Relaxed surfaces of Hf8C4N3 (C2/m)

Miller indices refer to the conventional cell with roughly a = 9.2 Å, b = 9.2 Å, c = 6.5 Å, beta = 134.8°. A slab's termination, or an adsorbate's site, needn't be the most stable one. Unless it was free, the lattice is the bulk crystal's, which may come from another functional.

A (010) slab (8 C, 16 Hf and 6 N atoms), relaxed in r2SCAN with the first 15 atoms held:
30
Lattice="6.4808 0 0 -0.0204 6.4923 0 0 0 21.9366" pbc="T T F"
C 0 0 6.239
N 3.24 0 6.209
C -0.01 3.246 6.187
Hf 1.58 1.588 6.343
Hf 4.881 4.904 6.343
Hf 4.907 1.573 6.368
Hf 1.554 4.92 6.368
Hf 0 0 8.493
C 1.615 1.623 8.545
N 4.855 1.623 8.545
Hf -0.01 3.246 8.524
N 1.605 4.869 8.545
C 4.845 4.869 8.545
Hf 3.24 0 8.566
Hf 3.23 3.246 8.597
Hf 1.632 1.639 10.808
Hf 4.812 1.657 10.794
Hf 1.649 4.836 10.794
Hf 4.828 4.853 10.808
C 3.24 0 10.879
N -0.01 3.246 10.897
C 3.23 3.246 10.858
Hf 3.24 0 13.032
Hf -0.01 3.246 13.02
Hf 0 0 13.149
N 4.876 1.619 13.104
Hf 3.23 3.246 13.057
N 1.585 4.874 13.104
C 1.598 1.619 13.225
C 4.862 4.874 13.225

A (010) slab (8 C, 16 Hf and 6 N atoms), relaxed in r2SCAN with the first 15 atoms held:
30
Lattice="6.4808 0 0 -0.0204 6.4923 0 0 0 21.9366" pbc="T T F"
C 1.599 1.62 6.2
C 4.861 4.872 6.2
Hf 0 0 6.299
N 4.876 1.619 6.322
N 1.584 4.873 6.322
Hf 3.24 0 6.409
Hf -0.01 3.246 6.424
Hf 3.23 3.246 6.375
C 3.24 0 8.597
Hf 1.644 1.652 8.597
Hf 4.812 1.661 8.597
N -0.01 3.246 8.597
C 3.23 3.246 8.597
Hf 1.649 4.831 8.597
Hf 4.817 4.84 8.597
Hf 3.24 0 10.842
Hf 3.23 3.246 10.836
Hf 0 0 10.86
C 1.616 1.623 10.904
N 4.854 1.625 10.902
Hf -0.01 3.246 10.861
N 1.607 4.867 10.902
C 4.845 4.869 10.904
Hf 1.573 1.584 13.078
Hf 4.913 1.57 13.05
Hf 1.547 4.922 13.05
Hf 4.887 4.908 13.078
C 0 0 13.154
N 3.24 0 13.21
C -0.01 3.246 13.229

A (20-1) slab (8 C, 16 Hf and 6 N atoms), relaxed in r2SCAN with the first 15 atoms held:
30
Lattice="6.4939 0 0 -0.0059 6.4939 0 0 0 21.914" pbc="T T F"
N 3.255 0.008 6.228
C 6.489 0.005 6.218
N 6.483 3.239 6.228
Hf 1.578 1.579 6.356
Hf 4.921 1.572 6.384
Hf 1.566 4.923 6.352
Hf 4.91 4.914 6.356
C 1.625 1.621 8.544
N 4.872 1.621 8.544
Hf 0.015 3.259 8.544
C 1.622 4.868 8.544
C 4.869 4.868 8.544
Hf -0.003 6.491 8.503
Hf 3.229 6.476 8.544
Hf 3.247 3.244 8.584
Hf 1.654 1.639 10.802
Hf 4.846 1.647 10.799
Hf 1.658 4.831 10.793
Hf 4.851 4.839 10.802
N 0.006 3.239 10.888
C 3.251 3.24 10.857
N 3.249 6.485 10.888
Hf 0.005 3.229 13.013
Hf 3.259 6.486 13.013
C 4.898 1.594 13.117
Hf 3.259 3.232 13.071
N 1.619 4.871 13.095
C 1.624 1.597 13.169
C 4.892 4.868 13.169
Hf 0.005 6.483 13.209

A (20-1) slab (8 C, 16 Hf and 6 N atoms), relaxed in r2SCAN with the first 15 atoms held:
30
Lattice="6.4939 0 0 -0.0059 6.4939 0 0 0 21.914" pbc="T T F"
C 1.622 1.601 6.238
C 4.888 4.87 6.238
Hf 0.001 6.487 6.217
C 4.894 1.599 6.287
Hf 3.257 3.234 6.34
N 1.616 4.874 6.311
Hf 0.003 3.233 6.413
Hf 3.255 6.488 6.413
Hf 1.664 1.654 8.58
Hf 4.834 1.659 8.576
N 0.003 3.241 8.58
C 3.25 3.241 8.58
Hf 1.666 4.824 8.584
Hf 4.835 4.828 8.58
N 3.247 6.488 8.58
Hf 0.015 3.263 10.828
Hf 3.239 3.252 10.824
Hf 0.001 6.487 10.847
Hf 3.225 6.476 10.828
C 1.625 1.624 10.889
N 4.868 1.624 10.901
C 1.622 4.868 10.878
C 4.866 4.868 10.889
Hf 1.574 1.577 13.049
Hf 4.923 1.569 13.021
Hf 4.912 4.919 13.049
Hf 1.562 4.927 13.051
N 3.253 0.009 13.172
C 6.488 0.006 13.165
N 6.482 3.241 13.172

A (001) slab (8 C, 16 Hf and 6 N atoms), relaxed in r2SCAN with the first 15 atoms held:
30
Lattice="6.4837 0 0 -0.0146 6.4836 0 0 0 21.9491" pbc="T T F"
C 0 0 9.855
C 3.242 0 9.855
Hf 1.589 1.592 9.854
Hf 4.896 1.584 9.855
C -0.007 3.242 9.855
Hf 1.573 4.899 9.855
Hf 4.881 4.892 9.855
Hf 0.006 0.006 12.094
Hf 3.23 0.018 12.152
C 1.62 1.624 12.152
N 4.862 1.624 12.152
Hf 0.01 3.23 12.152
Hf 3.235 3.242 12.21
N 1.613 4.866 12.152
N 4.855 4.866 12.152
N 1.625 1.629 7.489
N 4.848 1.63 7.535
N 1.619 4.852 7.535
C 4.84 4.851 7.463
Hf 3.238 3.245 7.588
Hf 6.461 6.476 7.647
Hf 6.467 3.247 7.673
Hf 3.232 6.474 7.673
Hf 4.824 1.669 14.339
Hf 1.658 4.828 14.339
Hf 4.825 4.836 14.337
Hf 1.659 1.663 14.369
C 3.248 3.255 14.433
C 3.256 0.001 14.519
C -0.007 3.256 14.519

A (001) slab (8 C, 16 Hf and 6 N atoms), relaxed in r2SCAN with the first 15 atoms held:
30
Lattice="6.4837 0 0 -0.0146 6.4836 0 0 0 21.9491" pbc="T T F"
N 1.625 1.629 6.239
C 4.84 4.851 6.213
N 4.848 1.63 6.285
Hf 3.238 3.245 6.338
N 1.619 4.852 6.285
Hf 6.467 3.247 6.423
Hf 3.232 6.474 6.423
Hf 6.461 6.476 6.397
C 0 0 8.605
C 3.242 0 8.605
Hf 1.589 1.592 8.604
Hf 4.896 1.584 8.605
C -0.007 3.242 8.605
Hf 1.573 4.899 8.605
Hf 4.881 4.892 8.605
Hf 0.013 0.013 10.831
Hf 3.232 0.02 10.866
C 1.62 1.624 10.91
N 4.866 1.621 10.917
Hf 0.012 3.232 10.866
Hf 3.231 3.239 10.868
N 1.611 4.87 10.917
N 4.859 4.87 10.928
Hf 1.666 1.67 13.102
Hf 4.82 1.676 13.072
C 3.248 3.255 13.135
Hf 1.665 4.824 13.072
Hf 4.82 4.831 13.071
C 3.257 0.002 13.253
C -0.005 3.257 13.253

A (001) slab with CO added as an adsorbate (9 C, 16 Hf, 6 N and 1 O atoms), relaxed in r2SCAN with the first 15 atoms held:
32
Lattice="6.4837 0 0 -0.0146 6.4836 0 0 0 21.9491" pbc="T T F"
N 1.625 1.629 6.239
C 4.84 4.851 6.213
N 4.848 1.63 6.285
Hf 3.238 3.245 6.338
N 1.619 4.852 6.285
Hf 6.467 3.247 6.423
Hf 3.232 6.474 6.423
Hf 6.461 6.476 6.397
C 0 0 8.605
C 3.242 0 8.605
Hf 1.589 1.592 8.604
Hf 4.896 1.584 8.605
C -0.007 3.242 8.605
Hf 1.573 4.899 8.605
Hf 4.881 4.892 8.605
Hf 3.235 0.017 10.874
Hf 6.459 0.017 10.887
C 1.625 1.628 10.915
N 4.864 1.635 10.936
Hf 0.001 3.234 10.864
Hf 3.252 3.238 10.92
N 1.611 4.868 10.939
N 4.855 4.855 10.936
C 3.194 0.001 13.128
Hf 1.663 1.647 13.092
C 3.281 3.254 13.123
Hf 1.657 4.848 13.072
C 0.066 0.008 13.241
Hf 4.877 1.621 13.165
C -0.001 3.255 13.209
Hf 4.867 4.878 13.159
O 5.659 0.003 14.383

A (010) slab (8 C, 16 Hf and 6 N atoms), relaxed in RPBE with the first 15 atoms held:
30
Lattice="6.5438 0 0 -0.0213 6.5532 0 0 0 22.0061" pbc="T T F"
C 1.615 1.635 6.199
C 4.908 4.918 6.199
Hf 0 0 6.319
N 4.923 1.634 6.313
N 1.599 4.919 6.313
Hf 3.272 0 6.415
Hf -0.011 3.277 6.431
Hf 3.261 3.277 6.383
C 3.272 0 8.622
Hf 1.662 1.667 8.622
Hf 4.855 1.677 8.622
N -0.011 3.277 8.622
C 3.261 3.277 8.622
Hf 1.667 4.876 8.622
Hf 4.86 4.886 8.622
Hf 0 0 10.909
Hf 3.272 0 10.887
C 1.631 1.638 10.947
N 4.901 1.64 10.945
Hf -0.011 3.277 10.908
Hf 3.261 3.277 10.883
N 1.621 4.913 10.945
C 4.892 4.915 10.947
Hf 1.585 1.598 13.141
Hf 4.964 1.584 13.115
Hf 1.559 4.969 13.115
Hf 4.937 4.955 13.141
C 0 0 13.229
N 3.272 0 13.3
C -0.011 3.277 13.307

A (010) slab (8 C, 16 Hf and 6 N atoms), relaxed in RPBE with the first 15 atoms held:
30
Lattice="6.5438 0 0 -0.0213 6.5532 0 0 0 22.0061" pbc="T T F"
C 0 0 6.231
N 3.272 0 6.19
C -0.011 3.277 6.178
Hf 1.591 1.602 6.346
Hf 4.931 4.951 6.346
Hf 4.958 1.587 6.37
Hf 1.565 4.967 6.37
Hf 0 0 8.512
Hf -0.011 3.277 8.545
Hf 3.272 0 8.589
C 1.631 1.638 8.567
N 4.902 1.638 8.567
Hf 3.261 3.277 8.622
N 1.62 4.915 8.567
C 4.892 4.915 8.567
Hf 4.854 1.674 10.838
Hf 1.669 4.879 10.838
C 3.272 0 10.917
Hf 1.652 1.656 10.852
N -0.011 3.277 10.937
C 3.261 3.277 10.896
Hf 4.87 4.898 10.852
Hf 3.272 0 13.095
Hf -0.011 3.277 13.082
Hf 3.261 3.277 13.116
Hf 0 0 13.188
N 4.924 1.633 13.183
N 1.599 4.92 13.183
C 1.614 1.634 13.297
C 4.909 4.92 13.297

A (010) slab with N added as an adsorbate (8 C, 16 Hf and 7 N atoms), relaxed in RPBE with the first 15 atoms held:
31
Lattice="6.5438 0 0 -0.0213 6.5532 0 0 0 22.0061" pbc="T T F"
C 1.615 1.635 6.199
C 4.908 4.918 6.199
Hf 0 0 6.319
N 4.923 1.634 6.313
N 1.599 4.919 6.313
Hf 3.272 0 6.415
Hf -0.011 3.277 6.431
Hf 3.261 3.277 6.383
C 3.272 0 8.622
Hf 1.662 1.667 8.622
Hf 4.855 1.677 8.622
N -0.011 3.277 8.622
C 3.261 3.277 8.622
Hf 1.667 4.876 8.622
Hf 4.86 4.886 8.622
Hf 0 0 10.932
Hf 3.272 0 10.879
Hf -0.011 3.277 10.891
Hf 3.261 3.277 10.905
C 1.631 1.638 10.974
N 4.895 1.644 10.989
N 1.627 4.909 10.989
C 4.891 4.915 10.974
Hf 1.628 1.645 13.147
Hf 4.924 1.637 13.129
Hf 1.599 4.916 13.129
Hf 4.894 4.908 13.147
C 0 0 13.234
N 3.261 3.276 13.25
N 3.272 0.001 13.257
C -0.011 3.277 13.279

A (20-1) slab (8 C, 16 Hf and 6 N atoms), relaxed in RPBE with the first 15 atoms held:
30
Lattice="6.5563 0 0 -0.0057 6.5563 0 0 0 21.983" pbc="T T F"
N 3.286 0.008 6.215
C 6.551 0.005 6.212
N 6.546 3.271 6.215
Hf 1.59 1.592 6.361
Hf 4.971 1.584 6.388
Hf 1.579 4.973 6.356
Hf 4.96 4.964 6.361
Hf -0.002 6.553 8.525
C 1.64 1.637 8.567
N 4.918 1.637 8.567
Hf 0.015 3.292 8.567
Hf 3.277 3.277 8.61
C 1.637 4.915 8.567
C 4.915 4.915 8.567
Hf 3.259 6.538 8.567
Hf 1.671 1.658 10.848
Hf 4.887 1.668 10.845
Hf 1.677 4.875 10.836
Hf 4.894 4.884 10.848
N 0.005 3.272 10.927
C 3.281 3.272 10.894
N 3.279 6.548 10.927
Hf 0.002 3.261 13.075
Hf 3.29 3.264 13.127
Hf 3.29 6.551 13.075
C 1.639 1.615 13.243
C 4.943 1.612 13.19
N 1.633 4.919 13.175
C 4.937 4.916 13.243
Hf 0.001 6.55 13.241

A (20-1) slab (8 C, 16 Hf and 6 N atoms), relaxed in RPBE with the first 15 atoms held:
30
Lattice="6.5563 0 0 -0.0057 6.5563 0 0 0 21.983" pbc="T T F"
C 1.637 1.619 6.233
C 4.933 4.918 6.233
Hf -0.002 6.553 6.249
C 4.938 1.616 6.281
N 1.631 4.921 6.3
Hf 0 3.265 6.416
Hf 3.288 3.266 6.35
Hf 3.285 6.553 6.416
Hf 1.681 1.673 8.604
Hf 4.878 1.677 8.598
N 0.002 3.273 8.604
C 3.28 3.273 8.604
Hf 1.683 4.87 8.61
Hf 4.879 4.874 8.604
N 3.277 6.552 8.604
C 1.639 1.64 10.929
N 4.915 1.64 10.941
Hf 0.015 3.296 10.872
Hf 3.268 3.286 10.87
C 1.636 4.916 10.918
C 4.912 4.916 10.929
Hf 0.002 6.548 10.891
Hf 3.254 6.538 10.872
Hf 1.586 1.59 13.11
Hf 4.973 1.582 13.082
Hf 1.575 4.977 13.112
Hf 4.962 4.969 13.11
C 6.55 0.006 13.236
N 3.284 0.009 13.254
N 6.545 3.272 13.254

A (001) slab (8 C, 16 Hf and 6 N atoms), relaxed in RPBE with the first 15 atoms held:
30
Lattice="6.5457 0 0 -0.0156 6.5457 0 0 0 22.0196" pbc="T T F"
C 6.529 3.278 6.169
C 3.262 6.537 6.169
Hf 1.594 1.598 6.336
C 6.523 6.538 6.26
Hf 4.948 1.591 6.364
Hf 4.932 4.944 6.367
Hf 1.58 4.952 6.364
Hf 0.006 0.006 8.51
Hf 3.259 0.018 8.571
C 1.635 1.639 8.571
N 4.908 1.639 8.571
Hf 0.01 3.259 8.571
Hf 3.263 3.271 8.632
N 1.627 4.912 8.571
N 4.9 4.912 8.571
Hf 4.876 1.679 10.847
Hf 1.667 4.88 10.847
C 3.28 0.005 10.923
Hf 1.665 1.669 10.856
C -0.003 3.28 10.923
C 3.272 3.279 10.897
Hf 4.88 4.892 10.85
Hf 3.292 0.001 13.092
Hf -0.007 3.292 13.092
Hf 3.281 3.289 13.108
Hf 0.002 0.002 13.162
N 4.924 1.634 13.233
N 1.622 4.928 13.233
N 1.631 1.635 13.283
C 4.918 4.93 13.296

A (51-3) slab (24 C, 48 Hf and 18 N atoms), relaxed in r2SCAN with the first 38 atoms held:
90
Lattice="6.4939 0 0 3.2265 16.8737 0 0 0 26.8863" pbc="T T F"
C 1.622 4.063 11.455
C 4.869 4.063 11.455
N 3.235 12.5 11.455
C 6.482 12.5 11.455
Hf 3.229 5.612 11.892
Hf 6.491 5.637 11.857
Hf 4.898 14.025 11.881
Hf 8.067 14.027 11.886
C 1.619 7.188 12.337
N 4.866 7.188 12.337
N 6.479 15.625 12.337
Hf 1.664 0.349 12.787
Hf 4.834 0.352 12.792
Hf 3.241 8.74 12.816
Hf 6.503 8.765 12.781
C 3.25 1.877 13.218
N 6.497 1.877 13.218
C 4.863 10.314 13.218
C 8.11 10.314 13.218
Hf 1.666 3.401 13.643
Hf 4.835 3.404 13.649
Hf 6.485 11.887 13.619
Hf 3.223 11.862 13.654
N 3.247 5.002 14.099
N 4.86 13.439 14.099
C 8.107 13.439 14.099
Hf 1.659 6.6 14.55
Hf 6.497 15.015 14.544
Hf 4.828 6.603 14.555
Hf 3.236 14.99 14.579
C 3.244 8.127 14.98
N 6.491 8.127 14.98
C 4.857 16.564 14.98
C 8.104 16.564 14.98
Hf 6.485 1.238 15.417
Hf 3.252 1.264 15.382
Hf 4.829 9.654 15.411
Hf 8.154 9.651 15.406
Hf 8.074 15.448 7.645
Hf 4.869 15.466 7.641
C 6.495 0.085 7.945
N 3.241 0.084 7.973
Hf 4.925 1.541 8.519
Hf 1.567 1.557 8.492
N 6.484 3.155 8.799
C 4.832 11.752 8.932
Hf 6.406 13.143 9.207
Hf 3.281 13.135 9.304
Hf 1.569 4.718 9.361
Hf 4.911 4.714 9.362
N 3.254 6.264 9.661
C 6.485 6.262 9.663
C 4.846 14.695 9.698
C 8.087 14.731 9.659
Hf 1.578 7.728 10.228
Hf 4.922 7.716 10.245
Hf 6.463 16.244 10.201
Hf 3.231 16.262 10.162
C 1.619 0.967 10.576
N 4.872 0.973 10.584
N 6.521 9.308 10.598
Hf 4.922 10.944 10.893
Hf 3.242 2.508 11.059
Hf 6.509 2.524 11.068
Hf 8.054 10.92 11.081
N 1.63 2.87 15.795
C 4.873 2.855 15.855
N 3.242 11.22 15.887
Hf 3.254 4.409 16.18
Hf 8.148 12.802 16.242
Hf 4.82 12.815 16.286
Hf 6.489 4.353 16.375
C 4.89 5.91 16.738
C 3.247 14.337 16.742
N 6.485 14.264 16.734
C 1.611 5.904 16.774
Hf 3.247 7.498 17.128
Hf 6.491 7.504 17.066
Hf 4.793 15.976 17.128
Hf 8.223 15.967 17.342
N 6.563 0.385 17.395
N 8.099 9.032 17.633
C 4.875 9.015 17.672
Hf 3.25 10.594 17.94
Hf 6.478 10.531 18.095
C 4.876 12.108 18.509
C 8.104 12.111 18.471
Hf 6.556 13.662 18.769
Hf 3.158 13.63 18.869
N 8.111 14.951 19.177

A (51-3) slab (24 C, 48 Hf and 18 N atoms), relaxed in r2SCAN with the first 37 atoms held:
90
Lattice="6.4939 0 0 3.2265 16.8737 0 0 0 25.1299" pbc="T T F"
C 1.619 7.188 10.58
N 4.866 7.188 10.58
N 6.479 15.625 10.58
Hf 1.664 0.349 11.031
Hf 4.834 0.352 11.036
Hf 6.503 8.765 11.025
Hf 3.241 8.74 11.06
C 3.25 1.877 11.461
N 6.497 1.877 11.461
C 4.863 10.314 11.461
C 8.11 10.314 11.461
Hf 1.666 3.401 11.887
Hf 4.835 3.404 11.892
Hf 3.223 11.862 11.898
Hf 6.485 11.887 11.863
N 3.247 5.002 12.343
N 4.86 13.439 12.343
C 8.107 13.439 12.343
Hf 1.659 6.6 12.793
Hf 4.828 6.603 12.798
Hf 3.236 14.99 12.822
Hf 6.497 15.015 12.787
C 3.244 8.127 13.224
N 6.491 8.127 13.224
C 4.857 16.564 13.224
C 8.104 16.564 13.224
Hf 3.252 1.264 13.625
Hf 8.154 9.651 13.649
Hf 6.485 1.238 13.66
Hf 4.829 9.654 13.654
N 1.628 2.815 14.105
C 4.875 2.815 14.105
N 3.241 11.252 14.105
Hf 3.264 4.392 14.55
Hf 6.497 4.366 14.585
Hf 8.147 12.85 14.556
Hf 4.822 12.853 14.561
Hf 4.849 4.807 7.642
Hf 6.472 13.237 7.571
Hf 1.628 4.797 7.65
Hf 3.234 13.204 7.681
C 4.852 14.666 7.93
C 8.1 14.664 7.904
N 3.249 6.291 7.978
C 6.486 6.295 7.954
Hf 3.225 16.264 8.415
Hf 1.569 7.767 8.487
Hf 4.921 7.756 8.52
Hf 6.474 16.226 8.526
C 1.61 0.897 8.768
N 4.884 0.88 8.822
N 6.474 9.345 8.817
Hf 3.25 2.439 9.214
Hf 6.498 2.441 9.25
Hf 4.912 10.911 9.29
Hf 8.049 10.92 9.293
C 1.623 4.05 9.676
C 4.867 4.067 9.661
N 3.237 12.484 9.673
C 6.476 12.483 9.672
Hf 3.226 5.585 10.203
Hf 6.496 5.605 10.172
Hf 4.896 13.995 10.167
Hf 8.07 14.006 10.16
C 1.625 5.929 15.034
C 4.874 5.942 15.022
C 3.24 14.374 14.991
N 6.493 14.351 15.003
Hf 3.245 7.562 15.454
Hf 4.807 15.927 15.524
Hf 6.486 7.526 15.595
Hf 8.18 15.917 15.552
N 6.494 0.711 15.837
N 8.111 9.092 15.822
C 4.862 9.086 15.881
Hf 1.58 2.242 16.194
Hf 4.917 2.24 16.209
Hf 3.252 10.676 16.191
Hf 6.488 10.635 16.392
N 3.241 3.625 16.748
C 6.506 3.677 16.737
C 4.882 12.103 16.666
C 8.102 12.095 16.707
Hf 1.571 5.269 17.112
Hf 4.939 5.278 17.107
Hf 6.492 13.798 17.111
Hf 3.254 13.784 17.205
N 8.118 15.044 17.377
C 4.87 15.13 17.447
N 6.504 6.515 17.486
